Relaxed crystal structures

MnPt4 (I4/m), relaxed in r2SCAN:
{"group": "I4/m", "cell": {"a": 6.203, "c": 3.928}, "sites": [["Mn", "2a", 0, 0, 0], ["Pt", "8h", 0.1995, 0.3953, 0]]}

MnPt4 (Cmmm), relaxed in r2SCAN:
{"group": "Cmmm", "cell": {"a": 3.908, "b": 19.661, "c": 3.915}, "sites": [["Mn", "4i", 0, 0.0999, 0], ["Pt", "2b", 0.5, 0, 0], ["Pt", "2d", 0, 0, 0.5], ["Pt", "4j", 0, 0.401, 0.5], ["Pt", "4i", 0, 0.303, 0], ["Pt", "4j", 0, 0.1994, 0.5]]}

MnAl4 (Im-3m), relaxed in r2SCAN:
{"group": "Im-3m", "cell": {"a": 5.634}, "sites": [["Mn", "2a", 0, 0, 0], ["Al", "8c", 0.25, 0.25, 0.25]]}

MnPt4 (R-3m), relaxed in r2SCAN:
{"group": "R-3m", "cell": {"a": 5.536, "c": 67.953}, "sites": [["Mn", "6c", 0, 0, 0.0496], ["Pt", "6c", 0, 0, 0.1497], ["Mn", "6c", 0, 0, 0.2504], ["Mn", "6c", 0, 0, 0.3499], ["Mn", "6c", 0, 0, 0.4495], ["Pt", "18h", 0.5, 0.5, 0.0498], ["Pt", "18h", 0.4995, 0.5005, 0.1494], ["Pt", "18h", 0.5, 0.5, 0.2505], ["Pt", "18h", 0.5, 0.5, 0.3499], ["Pt", "18h", 0.4993, 0.5007, 0.4492]]}

MnPt4 (P2/m), relaxed in r2SCAN:
{"group": "P2/m", "cell": {"a": 4.767, "b": 2.799, "c": 11.415, "beta": 97.82}, "sites": [["Mn", "2m", 0.4026, 0, 0.201], ["Pt", "1a", 0, 0, 0], ["Pt", "1e", 0.5, 0.5, 0], ["Pt", "2n", 0.902, 0.5, 0.197], ["Pt", "2m", 0.798, 0, 0.3949], ["Pt", "2n", 0.3001, 0.5, 0.3964]]}

MnPt4 (C2/m), relaxed in r2SCAN:
{"group": "C2/m", "cell": {"a": 9.582, "b": 5.552, "c": 45.405, "beta": 94.11}, "sites": [["Mn", "4i", 0.675, 0, 0.0248], ["Mn", "4i", 0.025, 0, 0.0746], ["Mn", "4i", 0.3749, 0, 0.1241], ["Mn", "4i", 0.7253, 0, 0.1742], ["Mn", "4i", 0.0747, 0, 0.2235], ["Mn", "4i", 0.7753, 0, 0.3245], ["Mn", "4i", 0.475, 0, 0.4252], ["Mn", "4i", 0.9747, 0, 0.4248], ["Pt", "4i", 0.175, 0, 0.0249], ["Pt", "8j", 0.925, 0.25, 0.0249], ["Pt", "4i", 0.5251, 0, 0.0746], ["Pt", "8j", 0.2749, 0.2501, 0.0746], ["Pt", "4i", 0.875, 0, 0.1244], ["Pt", "8j", 0.625, 0.2499, 0.1244], ["Pt", "4i", 0.2254, 0, 0.174], ["Pt", "8j", 0.9751, 0.2505, 0.174], ["Pt", "4i", 0.5751, 0, 0.2237], ["Pt", "8j", 0.3246, 0.2511, 0.2236], ["Pt", "4i", 0.4255, 0, 0.2747], ["Pt", "4i", 0.9249, 0, 0.274], ["Pt", "8j", 0.6746, 0.2502, 0.2737], ["Pt", "4i", 0.2752, 0, 0.3239], ["Pt", "8j", 0.0251, 0.2492, 0.3248], ["Pt", "4i", 0.1255, 0, 0.3747], ["Pt", "4i", 0.6267, 0, 0.3748], ["Pt", "8j", 0.3773, 0.2496, 0.3755], ["Pt", "8j", 0.7233, 0.2501, 0.4242], ["Pt", "4i", 0.8261, 0, 0.4735], ["Pt", "4i", 0.3259, 0, 0.4737], ["Pt", "8j", 0.0755, 0.2498, 0.4741]]}

MnIr4 (P21/c), relaxed in r2SCAN:
{"group": "P2_1/a", "cell": {"a": 4.7, "b": 5.419, "c": 11.147, "beta": 98.19}, "sites": [["Mn", "4e", 0.6509, 0.1243, 0.1991], ["Ir", "4e", 0.2459, 0.1232, -0.0008], ["Ir", "4e", 0.6529, 0.6241, 0.2005], ["Ir", "4e", 0.0493, 0.1255, 0.3985], ["Ir", "4e", 0.0452, 0.6244, 0.3976]]}
